Relaxed structures from a DFT study of an O vacancy near the interface of SiO2 on Si(110)

They can include metastable forms and reference structures, such as a clean host or a free molecule. Learned potentials proposed many of the starting structures, and made any amorphous part.

A periodic cell (H6O72Si152), relaxed in r2SCAN:
230
Lattice="10.8886 0 0 0 11.5491 0 -0.1241 0.8352 31.0585" pbc="T T T"
Si 1.516 4.109 0.533
Si 1.498 0.326 0.608
Si 7.924 2.168 0.627
Si 7.959 6.095 0.635
Si 2.863 6.057 0.675
Si 1.433 7.91 0.664
Si 2.723 9.879 0.699
Si 6.622 0.221 0.831
Si 2.899 2.212 0.765
Si 6.673 4.145 0.846
Si 8.065 9.94 0.802
Si 6.685 8.047 0.852
Si 9.505 2.208 2.43
Si 0.03 4.125 2.435
Si 9.521 6.05 2.445
Si 0.015 0.305 2.49
Si -0.003 7.967 2.548
Si 9.543 9.916 2.614
Si 4.071 6.051 2.692
Si 3.994 9.892 2.688
Si 5.345 0.259 2.763
Si 4.052 2.217 2.785
Si 5.402 4.129 2.78
Si 5.385 8.003 2.772
Si 8.189 2.202 4.447
Si 1.3 0.288 4.503
Si 1.293 4.134 4.473
Si 8.194 6.049 4.454
Si 1.303 7.971 4.528
Si 6.822 0.277 4.572
Si 2.642 2.213 4.617
Si 6.84 4.128 4.594
Si 2.66 6.051 4.554
Si 6.833 7.977 4.594
Si 2.642 9.903 4.578
Si 8.186 9.906 4.553
Si 9.508 2.2 6.413
Si 10.858 4.131 6.425
Si 9.505 6.055 6.424
Si -0.024 0.28 6.452
Si 5.434 0.281 6.477
Si 4.066 2.208 6.491
Si 5.442 4.128 6.489
Si 4.067 6.048 6.455
Si -0.025 7.973 6.471
Si 5.435 7.974 6.49
Si 4.065 9.902 6.468
Si 9.515 9.902 6.487
Si 8.149 2.201 8.349
Si 1.357 0.276 8.374
Si 6.787 0.276 8.401
Si 2.713 2.204 8.407
Si 1.348 4.127 8.355
Si 6.791 4.126 8.41
Si 2.717 6.049 8.382
Si 8.146 6.054 8.359
Si 1.357 7.973 8.388
Si 6.784 7.976 8.419
Si 2.719 9.899 8.404
Si 8.146 9.9 8.401
Si 4.072 2.2 10.329
Si 9.521 2.197 10.269
Si -0.011 4.128 10.284
Si 5.433 4.126 10.332
Si 4.076 6.051 10.308
Si 9.518 6.055 10.279
Si 0.001 7.974 10.321
Si 4.073 9.897 10.34
Si 9.525 9.895 10.312
Si -0.004 11.821 10.303
Si 5.431 11.823 10.324
Si 5.436 7.976 10.35
Si 2.704 2.198 12.241
Si 8.158 2.195 12.191
Si 1.354 4.132 12.214
Si 6.805 4.126 12.245
Si 2.721 6.053 12.225
Si 8.163 6.054 12.207
Si 8.176 9.895 12.24
Si 1.354 11.814 12.238
Si 6.805 11.81 12.232
Si 1.358 7.976 12.264
Si 6.802 7.983 12.278
Si 2.723 9.898 12.278
Si 4.093 2.181 14.138
Si 9.546 2.192 14.083
Si -0.003 4.123 14.139
Si 4.106 6.064 14.129
Si 9.525 6.058 14.121
Si 5.44 4.111 14.171
Si 0.002 7.974 14.202
Si 5.445 7.989 14.222
Si 4.062 9.899 14.236
Si 9.523 9.889 14.175
Si -0.001 11.814 14.165
Si 5.446 11.818 14.155
Si 8.256 2.2 16.019
Si 1.466 4.104 15.988
Si 8.127 6.044 16.004
Si 2.73 6.062 16.014
Si 2.78 2.162 16.072
Si 6.824 4.092 16.078
Si 8.12 9.897 16.069
Si 1.333 11.845 16.114
Si 6.828 11.852 16.058
Si 1.314 7.962 16.179
Si 6.752 7.984 16.199
Si 2.681 9.898 16.185
Si 9.546 5.917 17.845
Si 9.668 2.318 17.935
Si 0.238 4.175 17.94
Si 4.068 6.006 17.927
Si 4.135 2.183 18.008
Si 5.467 4.112 18.023
Si 9.44 9.933 17.994
Si 5.484 11.809 17.984
Si 10.726 7.936 18.069
Si 5.305 7.961 18.142
Si -0.036 11.797 18.057
Si 4.009 9.997 18.163
O 8.535 2.74 19.064
O 8.551 5.502 19.104
H 3.244 2.174 19.207
O 3.118 6.021 19.267
O 6.453 11.725 19.313
O 6.34 4.125 19.444
O 1.115 4.301 19.356
O 8.539 10.075 19.377
O 0.871 11.569 19.413
O 6.049 7.681 19.606
O 3.178 10.33 19.565
Si 7.944 4.114 19.688
Si 2.047 5.314 20.237
Si 7.431 10.856 20.256
Si 0.387 7.868 20.355
Si 1.801 10.656 20.38
O 1.162 9.229 20.786
O 1.148 6.51 20.863
H 9.959 7.891 21.018
Si 6.04 8.225 21.123
O 6.622 9.733 21.095
O 8.377 4.058 21.217
O 8.079 11.901 21.304
O 2.85 4.523 21.395
O 4.552 8.293 21.78
O 1.927 11.482 21.754
O 6.873 7.235 22.113
O 3.097 2.098 22.389
Si 3.568 3.647 22.552
O 6.521 2.046 22.696
Si 8.611 4.62 22.691
Si 7.635 0.876 22.771
O 9.082 6.179 22.753
Si 2.027 1.02 22.948
Si 5.876 3.422 23.279
O 9.813 3.778 23.344
Si 8.018 7.288 23.277
O 0.638 1.761 23.363
O 7.136 4.469 23.383
Si 4.378 8.392 23.391
O 8.34 8.883 23.441
O 8.948 1.323 23.575
O 6.948 11.209 23.556
O 3.132 9.324 23.777
Si 10.143 2.325 23.974
O 2.986 4.097 24.025
O 4.081 6.905 23.987
O 5.75 8.979 24.037
Si 7.166 9.756 24.185
O 2.57 11.819 24.284
H 0.306 9.209 24.684
O 0.711 10.078 24.662
O 5.343 3.288 24.836
O 7.79 6.844 24.84
Si 2.308 10.297 24.781
Si 3.897 3.83 25.352
Si 3.587 6.726 25.526
O 10.118 2.52 25.591
O 1.981 6.969 25.626
O 7.55 9.966 25.741
O 10.268 7.154 25.899
O 9.042 4.877 26.12
O 3.999 5.269 26.1
Si 8.787 6.475 26.067
H 6.652 0.751 26.299
O 3.232 2.72 26.304
O 2.82 10.053 26.306
O 4.339 7.883 26.356
Si 9.448 3.438 26.746
Si 0.784 7.034 26.708
Si 6.74 10.924 26.785
O 5.272 10.316 26.972
Si 4.039 9.307 27.067
O 8.112 2.798 27.412
O 8.126 7.046 27.424
O 1.36 1.312 27.574
Si 2.633 2.29 27.729
O 0.864 5.753 27.66
O 0.99 8.301 27.676
O 10.456 3.592 28.008
O 7.463 10.882 28.231
O 9.852 12.033 28.344
O 2.158 3.63 28.515
O 9.669 9.429 28.497
O 3.729 1.491 28.617
Si 0.778 4.468 28.612
O 3.836 8.909 28.628
O 7.366 4.961 28.709
Si 0.53 12.125 28.745
Si 7.438 3.362 28.773
Si 7.403 6.56 28.777
Si 0.344 9.182 28.848
O 5.914 2.851 28.854
O 5.894 7.153 28.851
O 1.101 10.615 28.913
Si 8.918 10.814 28.879
Si 4.746 8.004 29.624
Si 4.793 2.061 29.692
O 8.291 2.919 30.091
O 8.282 6.995 30.082
O 0.664 1.333 30.174
O 0.543 4.885 30.158
O 0.467 8.511 30.312
O 3.754 7 30.424
O 5.518 0.897 30.548
O 8.844 10.895 30.487
O 5.506 9.001 30.642
H 3.539 10.715 30.614
O 3.997 3.041 30.704
H 5.586 5.039 30.776

A periodic cell (H6O72Si152, charge +1, net moment 1 μB), relaxed in r2SCAN:
230
Lattice="10.8886 0 0 0 11.5491 0 -0.1241 0.8352 31.0585" pbc="T T T"
Si 1.556 4.099 0.521
Si 1.534 0.329 0.601
Si 7.959 2.167 0.61
Si 2.886 6.052 0.689
Si 7.986 6.087 0.651
Si 1.459 7.91 0.68
Si 2.75 9.877 0.703
Si 6.66 0.218 0.82
Si 2.945 2.205 0.753
Si 6.698 4.137 0.843
Si 8.107 9.94 0.803
Si 6.723 8.047 0.86
Si 9.523 2.2 2.426
Si 0.05 4.113 2.419
Si 0.035 0.301 2.479
Si 9.544 6.04 2.454
Si 0.016 7.959 2.557
Si 9.566 9.911 2.623
Si 4.089 6.047 2.705
Si 4.014 9.89 2.692
Si 5.371 0.254 2.75
Si 4.076 2.21 2.781
Si 5.419 4.123 2.775
Si 5.404 8.001 2.771
Si 8.197 2.194 4.444
Si 1.306 0.281 4.5
Si 1.302 4.124 4.465
Si 8.201 6.04 4.457
Si 1.313 7.963 4.537
Si 6.831 0.269 4.572
Si 2.651 2.204 4.607
Si 6.848 4.12 4.596
Si 2.667 6.042 4.563
Si 6.841 7.969 4.6
Si 2.65 9.898 4.576
Si 8.194 9.899 4.554
Si 10.86 0.27 6.449
Si 9.504 2.191 6.417
Si 10.856 4.12 6.417
Si 9.503 6.045 6.428
Si 5.43 0.271 6.473
Si 4.062 2.197 6.489
Si 5.437 4.116 6.487
Si 4.064 6.036 6.469
Si 5.429 7.964 6.49
Si 10.861 7.963 6.473
Si 4.061 9.894 6.47
Si 9.512 9.892 6.492
Si 1.341 0.264 8.377
Si 6.771 0.265 8.401
Si 2.699 2.191 8.403
Si 8.132 2.19 8.352
Si 1.335 4.114 8.351
Si 6.773 4.113 8.414
Si 2.703 6.035 8.396
Si 8.128 6.042 8.356
Si 1.345 7.96 8.392
Si 6.766 7.963 8.424
Si 2.704 9.888 8.402
Si 8.128 9.887 8.4
Si 4.044 2.184 10.333
Si 9.493 2.184 10.278
Si -0.04 4.114 10.271
Si 5.407 4.109 10.336
Si 4.048 6.034 10.335
Si 9.491 6.04 10.276
Si -0.027 7.957 10.316
Si 4.046 9.884 10.342
Si 9.499 9.879 10.313
Si -0.036 11.807 10.3
Si 5.407 11.809 10.323
Si 5.407 7.961 10.354
Si 2.657 2.179 12.237
Si 8.127 2.178 12.208
Si 1.309 4.114 12.204
Si 8.128 6.037 12.203
Si 8.141 9.875 12.238
Si 1.305 11.797 12.242
Si 6.775 11.793 12.234
Si 6.771 4.109 12.252
Si 2.679 6.032 12.257
Si 1.317 7.956 12.261
Si 6.766 7.964 12.285
Si 2.675 9.882 12.267
Si 4.045 2.161 14.132
Si 9.496 2.171 14.12
Si -0.051 4.105 14.125
Si 9.473 6.041 14.124
Si 5.391 11.798 14.14
Si 5.385 4.091 14.167
Si 4.053 6.043 14.181
Si -0.038 7.951 14.198
Si 5.382 7.971 14.217
Si 4.01 9.884 14.217
Si 9.471 9.861 14.182
Si -0.051 11.791 14.176
Si 8.156 2.167 16.041
Si 1.44 4.084 15.951
Si 8.018 6.038 15.974
Si 2.75 2.142 16.079
Si 6.748 4.071 16.079
Si 2.703 6.035 16.11
Si 8.028 9.864 16.057
Si 1.301 11.828 16.116
Si 6.743 11.819 16.054
Si 1.293 7.942 16.161
Si 6.633 7.952 16.219
Si 2.652 9.879 16.177
Si 0.083 4.162 17.788
Si 9.451 5.936 17.774
Si 9.57 2.301 17.933
Si 9.387 9.934 17.936
Si 4.097 2.148 18.028
Si 10.659 7.942 17.986
Si 5.437 11.768 18.005
Si 10.793 11.804 18.031
Si 5.445 4.069 18.055
Si 3.973 5.898 18.103
Si 5.218 7.889 18.223
Si 3.969 9.945 18.163
O 8.557 5.526 19.114
H 3.191 2.15 19.22
O 8.612 2.768 19.209
O 0.841 4.298 19.27
O 8.512 10.044 19.341
O 6.427 11.71 19.331
O 6.361 4.098 19.448
O 0.788 11.589 19.423
O 3.088 5.674 19.501
O 3.088 10.282 19.546
O 6.079 7.703 19.645
Si 7.953 4.156 19.73
Si 1.732 5.221 20.239
Si 7.447 10.854 20.235
Si 0.227 7.9 20.272
Si 1.711 10.616 20.318
O 0.965 6.53 20.787
O 1.027 9.232 20.77
H 9.791 7.946 20.914
Si 6.09 8.255 21.154
O 6.683 9.76 21.153
O 8.169 11.905 21.235
O 8.301 4.228 21.296
O 2.023 4.284 21.56
O 1.91 11.445 21.722
O 4.595 8.35 21.793
O 6.914 7.278 22.18
O 3.219 2.042 22.517
Si 7.879 0.926 22.709
O 6.782 2.107 22.743
Si 8.789 4.757 22.716
Si 2.295 3.356 22.794
O 9.196 6.321 22.781
Si 2.17 0.864 22.934
O 0.991 2.187 23.25
O 10.123 3.961 23.187
O 9.325 1.412 23.297
Si 6.213 3.534 23.272
Si 8.083 7.377 23.315
Si 4.443 8.472 23.399
O 8.406 8.959 23.478
O 7.259 11.335 23.637
O 7.544 4.398 23.709
O 3.155 9.361 23.78
Si 10.296 2.527 23.883
O 4.18 6.981 23.998
O 5.786 9.171 24.003
O 2.721 4.107 24.125
Si 7.25 9.848 24.221
O 2.374 11.738 24.353
O 5.255 3.367 24.588
O 0.675 9.894 24.723
Si 2.253 10.171 24.85
O 7.849 6.914 24.867
H 0.247 9.046 24.871
Si 3.874 3.842 25.279
O 10.188 2.634 25.483
Si 3.659 6.772 25.522
O 2.055 7.041 25.626
O 7.554 9.983 25.798
O 10.336 7.224 25.898
O 4.026 5.272 26.013
O 9.149 4.949 26.121
Si 8.854 6.543 26.091
O 3.338 2.68 26.247
H 6.651 0.768 26.33
O 2.835 9.999 26.343
O 4.431 7.894 26.376
Si 9.518 3.496 26.723
Si 0.852 7.06 26.715
Si 6.75 10.949 26.841
O 5.275 10.351 27.031
Si 4.082 9.296 27.116
O 8.186 2.834 27.366
O 8.189 7.085 27.449
O 1.427 1.307 27.537
O 0.933 5.734 27.594
Si 2.714 2.273 27.687
O 1.039 8.292 27.719
O 10.553 3.574 27.958
O 7.5 10.925 28.267
O 9.907 12.052 28.331
O 2.253 3.637 28.432
O 9.71 9.456 28.485
O 3.805 1.479 28.574
Si 0.869 4.462 28.572
Si 7.494 3.37 28.748
O 7.42 4.968 28.661
O 3.859 8.872 28.656
Si 0.589 12.138 28.728
O 5.974 2.845 28.819
Si 7.449 6.566 28.79
O 5.934 7.144 28.856
Si 0.376 9.197 28.868
O 1.148 10.624 28.898
Si 8.969 10.841 28.891
Si 4.85 2.059 29.67
Si 4.788 7.98 29.653
O 0.737 1.358 30.144
O 8.341 2.931 30.067
O 0.631 4.878 30.109
O 8.324 6.981 30.097
O 0.477 8.534 30.33
O 3.8 6.976 30.449
O 5.568 0.894 30.524
O 8.909 10.913 30.498
O 5.548 8.997 30.643
H 3.568 10.707 30.618
O 4.028 3.029 30.669
H 5.627 5.034 30.758

A periodic cell (H6O72Si152, charge +2), relaxed in r2SCAN:
230
Lattice="10.8886 0 0 0 11.5491 0 -0.1241 0.8352 31.0585" pbc="T T T"
Si 1.565 4.107 0.526
Si 1.538 0.335 0.601
Si 7.964 2.172 0.604
Si 2.888 6.061 0.693
Si 7.991 6.087 0.651
Si 1.459 7.917 0.688
Si 2.753 9.882 0.705
Si 6.666 0.223 0.82
Si 2.95 2.21 0.752
Si 6.701 4.139 0.84
Si 8.113 9.946 0.812
Si 6.734 8.05 0.863
Si 9.526 2.204 2.422
Si 0.053 4.117 2.418
Si 0.038 0.306 2.478
Si 9.547 6.042 2.455
Si 0.017 7.963 2.562
Si 9.571 9.916 2.629
Si 5.375 0.257 2.749
Si 4.093 6.052 2.706
Si 4.019 9.894 2.692
Si 4.081 2.213 2.779
Si 5.422 4.127 2.774
Si 5.409 8.004 2.771
Si 8.198 2.197 4.443
Si 1.31 0.284 4.499
Si 1.305 4.126 4.465
Si 8.203 6.042 4.458
Si 1.316 7.965 4.54
Si 6.833 0.272 4.572
Si 2.653 2.206 4.605
Si 6.85 4.122 4.595
Si 2.669 6.044 4.563
Si 6.844 7.972 4.601
Si 2.652 9.9 4.577
Si 8.195 9.902 4.558
Si 10.861 0.272 6.449
Si 9.505 2.193 6.418
Si 10.856 4.122 6.417
Si 9.504 6.046 6.431
Si 5.43 0.273 6.473
Si 4.063 2.199 6.489
Si 5.438 4.117 6.487
Si 4.065 6.037 6.471
Si 5.429 7.965 6.491
Si 10.861 7.964 6.475
Si 4.062 9.895 6.471
Si 9.514 9.894 6.494
Si 1.341 0.265 8.377
Si 6.771 0.266 8.402
Si 2.697 2.192 8.403
Si 8.132 2.19 8.354
Si 1.334 4.115 8.352
Si 6.774 4.114 8.414
Si 2.702 6.035 8.397
Si 8.127 6.042 8.36
Si 1.345 7.96 8.395
Si 6.766 7.963 8.425
Si 2.702 9.889 8.402
Si 8.127 9.887 8.4
Si 4.042 2.185 10.332
Si 9.491 2.183 10.283
Si 5.405 4.109 10.335
Si 10.846 4.113 10.273
Si 4.046 6.033 10.336
Si 9.489 6.039 10.284
Si -0.03 7.957 10.318
Si 4.045 9.884 10.342
Si 9.497 9.879 10.313
Si -0.038 11.807 10.3
Si 5.403 11.809 10.323
Si 5.404 7.96 10.354
Si 2.654 2.179 12.237
Si 8.123 2.177 12.214
Si 1.306 4.113 12.207
Si 8.124 6.036 12.212
Si 8.136 9.873 12.236
Si 1.303 11.797 12.243
Si 6.771 11.793 12.235
Si 6.768 4.107 12.252
Si 2.675 6.03 12.256
Si 1.314 7.954 12.263
Si 6.762 7.962 12.284
Si 2.67 9.881 12.267
Si 4.04 2.159 14.133
Si 9.49 2.17 14.13
Si -0.057 4.103 14.127
Si 9.467 6.037 14.14
Si 5.386 11.797 14.141
Si 5.379 4.089 14.164
Si 4.048 6.04 14.181
Si -0.046 7.947 14.199
Si 5.376 7.968 14.214
Si 4.007 9.882 14.215
Si 9.467 9.859 14.177
Si -0.057 11.789 14.177
Si 1.427 4.081 15.957
Si 8.014 6.034 16
Si 2.736 2.139 16.075
Si 8.151 2.167 16.057
Si 6.741 4.068 16.079
Si 2.693 6.032 16.108
Si 8.026 9.862 16.052
Si 1.294 11.824 16.117
Si 6.742 11.818 16.056
Si 1.285 7.938 16.162
Si 6.633 7.949 16.214
Si 2.643 9.874 16.171
Si 0.072 4.159 17.797
Si 9.44 5.931 17.81
Si 9.387 9.93 17.927
Si 4.079 2.141 18.023
Si 9.563 2.297 17.954
Si 5.424 4.062 18.039
Si 10.656 7.94 17.995
Si 5.423 11.764 17.994
Si 10.793 11.802 18.036
Si 3.967 5.9 18.095
Si 3.967 9.934 18.146
Si 5.221 7.885 18.208
H 3.186 2.144 19.226
O 8.578 5.511 19.184
O 8.624 2.761 19.263
O 0.833 4.3 19.283
O 8.5 10.037 19.334
O 6.396 11.705 19.346
O 6.341 4.086 19.444
O 0.786 11.586 19.436
O 3.089 5.686 19.508
O 3.093 10.262 19.539
O 6.085 7.7 19.639
Si 7.926 4.141 19.737
Si 1.727 5.237 20.229
Si 7.426 10.834 20.21
Si 0.23 7.913 20.276
Si 1.723 10.61 20.308
O 0.958 6.535 20.801
O 1.031 9.241 20.796
H 9.798 7.963 20.931
Si 6.095 8.246 21.143
O 6.693 9.751 21.169
O 8.152 11.901 21.22
O 8.152 4.198 21.353
O 2.022 4.298 21.562
O 1.964 11.455 21.708
O 4.605 8.335 21.797
O 6.923 7.262 22.174
O 3.241 2.078 22.541
Si 7.937 0.828 22.714
Si 8.819 4.746 22.679
O 6.789 2.037 22.848
Si 2.264 3.361 22.785
O 9.199 6.296 22.772
Si 2.221 0.858 22.923
O 10.12 3.916 23.138
O 0.999 2.17 23.238
O 9.336 1.388 23.309
Si 8.091 7.369 23.304
Si 4.447 8.461 23.398
O 8.427 8.942 23.485
Si 6.477 3.298 23.706
O 7.283 11.293 23.661
O 7.593 4.388 23.79
O 3.171 9.358 23.791
Si 10.326 2.503 23.88
O 4.18 6.969 24.002
O 5.8 9.141 24.009
O 2.642 4.121 24.136
Si 7.262 9.799 24.249
O 2.431 11.75 24.346
O 5.153 3.458 24.491
O 0.69 9.941 24.702
O 7.851 6.888 24.848
H 0.245 9.107 24.874
Si 2.272 10.185 24.852
Si 3.759 3.884 25.302
O 10.186 2.645 25.468
Si 3.644 6.806 25.527
O 2.044 7.065 25.619
O 7.567 9.947 25.82
O 10.33 7.241 25.888
O 3.997 5.291 26.02
O 9.162 4.953 26.101
Si 8.856 6.551 26.092
O 3.357 2.663 26.235
H 6.697 0.745 26.296
O 2.833 10.012 26.349
O 4.431 7.916 26.371
Si 9.529 3.507 26.73
Si 0.842 7.075 26.715
Si 6.765 10.935 26.849
O 5.274 10.375 27.003
Si 4.083 9.316 27.125
O 8.177 2.849 27.334
O 8.179 7.089 27.438
O 1.424 1.309 27.521
O 0.925 5.729 27.563
Si 2.713 2.261 27.693
O 1.033 8.296 27.723
O 10.56 3.574 27.957
O 7.502 10.937 28.272
O 9.906 12.061 28.325
O 2.264 3.651 28.386
O 9.707 9.465 28.482
O 3.811 1.472 28.562
Si 0.879 4.471 28.567
O 7.407 4.972 28.619
Si 7.483 3.376 28.737
O 3.871 8.892 28.658
Si 0.589 12.142 28.727
O 5.966 2.84 28.783
Si 7.44 6.568 28.787
O 5.927 7.151 28.841
Si 0.372 9.204 28.877
O 1.147 10.629 28.885
Si 8.973 10.851 28.902
Si 4.853 2.06 29.666
Si 4.793 7.989 29.66
O 8.334 2.938 30.047
O 0.753 1.371 30.131
O 0.654 4.888 30.097
O 8.321 6.971 30.086
O 0.474 8.543 30.334
O 3.798 6.989 30.444
O 5.581 0.901 30.512
O 8.917 10.925 30.502
O 4.021 3.033 30.646
O 5.565 9.004 30.636
H 3.567 10.709 30.616
H 5.637 5.036 30.747

A periodic cell (H6O72Si152, charge +1, net moment 1 μB), relaxed in r2SCAN:
230
Lattice="10.8886 0 0 0 11.5491 0 -0.1241 0.8352 31.0585" pbc="T T T"
Si 1.508 4.098 0.522
Si 1.492 0.316 0.596
Si 7.918 2.156 0.618
Si 7.952 6.084 0.626
Si 2.858 6.044 0.666
Si 1.426 7.899 0.652
Si 2.717 9.866 0.688
Si 6.612 0.211 0.825
Si 2.897 2.201 0.756
Si 6.665 4.135 0.838
Si 6.676 8.039 0.843
Si 8.061 9.93 0.792
Si 9.496 2.199 2.422
Si 0.025 4.112 2.426
Si 9.512 6.041 2.439
Si 0.011 0.292 2.482
Si -0.007 7.954 2.54
Si 9.535 9.908 2.608
Si 4.063 6.044 2.686
Si 3.983 9.883 2.68
Si 5.338 0.245 2.758
Si 4.043 2.209 2.78
Si 5.397 4.116 2.773
Si 5.38 7.991 2.768
Si 8.184 2.188 4.438
Si 8.189 6.036 4.447
Si 1.291 0.28 4.494
Si 1.284 4.126 4.463
Si 2.656 6.036 4.549
Si 1.294 7.963 4.521
Si 8.182 9.893 4.547
Si 6.812 0.269 4.567
Si 2.637 2.199 4.613
Si 6.832 4.121 4.59
Si 6.825 7.97 4.592
Si 2.637 9.888 4.574
Si 10.86 0.263 6.448
Si 9.499 2.193 6.406
Si 10.855 4.115 6.419
Si 9.497 6.047 6.419
Si 5.429 0.266 6.476
Si 4.057 2.2 6.489
Si 5.438 4.113 6.487
Si 4.058 6.04 6.453
Si 5.43 7.96 6.489
Si 10.86 7.958 6.467
Si 4.055 9.895 6.466
Si 9.506 9.894 6.483
Si 8.147 2.184 8.347
Si 1.346 0.269 8.373
Si 6.779 0.268 8.399
Si 2.709 2.189 8.407
Si 1.339 4.119 8.352
Si 6.783 4.118 8.409
Si 2.712 6.034 8.381
Si 8.144 6.038 8.357
Si 1.347 7.966 8.389
Si 6.776 7.968 8.419
Si 2.714 9.884 8.405
Si 8.144 9.883 8.401
Si 4.064 2.191 10.33
Si 9.512 2.188 10.27
Si -0.014 4.112 10.286
Si 5.431 4.109 10.334
Si 4.067 6.042 10.309
Si 9.51 6.046 10.28
Si -0.003 7.959 10.325
Si 4.064 9.889 10.343
Si 9.516 9.887 10.316
Si -0.008 11.805 10.306
Si 5.428 11.806 10.326
Si 5.432 7.96 10.353
Si 2.702 2.181 12.245
Si 8.154 2.179 12.194
Si 1.347 4.121 12.217
Si 6.797 4.116 12.249
Si 2.717 6.037 12.228
Si 8.158 6.039 12.209
Si 8.171 9.88 12.246
Si 1.347 11.804 12.243
Si 6.796 11.801 12.237
Si 1.35 7.966 12.269
Si 6.794 7.974 12.283
Si 2.72 9.881 12.284
Si 4.086 2.171 14.144
Si 9.539 2.182 14.087
Si -0.007 4.108 14.142
Si 9.518 6.048 14.124
Si 4.1 6.053 14.133
Si 5.436 4.096 14.178
Si -0.002 7.959 14.209
Si 5.441 7.974 14.228
Si 4.055 9.889 14.244
Si 9.517 9.879 14.181
Si -0.005 11.8 14.172
Si 5.441 11.803 14.163
Si 8.252 2.187 16.025
Si 1.459 4.093 15.993
Si 2.725 6.048 16.017
Si 8.122 6.029 16.005
Si 2.775 2.149 16.08
Si 6.817 4.08 16.087
Si 8.116 9.883 16.075
Si 1.327 11.834 16.121
Si 6.823 11.841 16.062
Si 1.307 7.95 16.188
Si 6.746 7.972 16.205
Si 2.676 9.885 16.192
Si 9.539 5.906 17.848
Si 9.662 2.306 17.943
Si 0.233 4.163 17.949
Si 4.061 5.996 17.933
Si 4.129 2.17 18.016
Si 5.459 4.1 18.035
Si 9.435 9.92 18.002
Si 5.481 11.797 17.991
Si 5.301 7.949 18.15
Si 10.721 7.923 18.077
Si -0.041 11.785 18.066
Si 4.005 9.985 18.171
O 8.521 2.729 19.06
O 8.536 5.49 19.097
H 3.233 2.155 19.211
O 3.102 6.018 19.263
O 6.456 11.716 19.31
O 1.113 4.29 19.359
O 8.533 10.06 19.379
O 0.871 11.556 19.414
O 6.332 4.114 19.452
O 6.047 7.67 19.607
O 3.173 10.318 19.567
Si 7.937 4.104 19.695
Si 2.043 5.304 20.244
Si 7.428 10.845 20.261
Si 0.381 7.857 20.367
Si 1.798 10.645 20.387
O 1.158 9.217 20.787
O 1.139 6.496 20.869
H 9.95 7.882 21.022
Si 6.034 8.215 21.127
O 6.613 9.724 21.093
O 8.386 4.051 21.216
O 8.079 11.891 21.302
O 2.857 4.516 21.391
O 4.545 8.282 21.778
O 1.926 11.472 21.757
O 6.871 7.224 22.111
O 3.097 2.09 22.38
Si 3.573 3.636 22.551
O 6.523 2.038 22.692
Si 8.613 4.612 22.694
Si 7.636 0.867 22.772
O 9.081 6.173 22.752
Si 2.03 1.014 22.95
Si 5.878 3.412 23.279
O 9.816 3.77 23.345
Si 8.014 7.279 23.277
O 0.641 1.754 23.363
O 7.137 4.461 23.379
Si 4.372 8.384 23.391
O 8.335 8.873 23.441
O 8.951 1.314 23.571
O 6.948 11.201 23.554
O 3.125 9.315 23.775
Si 10.145 2.315 23.971
O 2.988 4.085 24.023
O 4.079 6.896 23.986
O 5.745 8.972 24.033
Si 7.161 9.748 24.185
O 2.577 11.815 24.284
H 0.299 9.213 24.656
O 0.707 10.081 24.657
O 5.346 3.279 24.836
O 7.784 6.833 24.838
Si 2.305 10.292 24.778
Si 3.898 3.821 25.35
Si 3.585 6.716 25.524
O 10.119 2.508 25.59
O 1.978 6.957 25.623
O 7.541 9.958 25.743
O 10.263 7.14 25.896
O 9.034 4.865 26.118
O 3.998 5.259 26.099
Si 8.783 6.463 26.062
H 6.639 0.744 26.297
O 3.234 2.711 26.303
O 2.812 10.046 26.305
O 4.333 7.873 26.357
Si 9.445 3.426 26.74
Si 0.78 7.024 26.701
Si 6.729 10.918 26.782
O 5.264 10.307 26.979
Si 4.03 9.298 27.063
O 8.109 2.786 27.41
O 8.123 7.034 27.421
O 1.358 1.3 27.569
Si 2.629 2.28 27.724
O 0.863 5.747 27.662
O 0.982 8.293 27.67
O 10.45 3.582 28.005
O 7.453 10.879 28.231
O 9.847 12.024 28.338
O 2.152 3.616 28.518
O 9.66 9.42 28.5
O 3.721 1.48 28.618
Si 0.773 4.457 28.604
O 3.825 8.898 28.627
O 7.362 4.951 28.719
Si 0.524 12.114 28.736
Si 7.436 3.352 28.767
Si 7.399 6.55 28.771
Si 0.336 9.171 28.841
O 5.913 2.838 28.856
O 5.89 7.143 28.852
O 1.092 10.605 28.918
Si 8.91 10.808 28.871
Si 4.739 7.993 29.614
Si 4.788 2.049 29.686
O 8.289 2.908 30.09
O 8.276 6.991 30.079
O 0.655 1.323 30.169
O 0.535 4.87 30.154
O 0.461 8.495 30.306
O 3.75 6.987 30.422
O 5.507 0.883 30.548
O 8.838 10.895 30.483
O 5.493 8.989 30.642
H 3.539 10.709 30.609
O 3.999 3.031 30.706
H 5.573 5.025 30.773
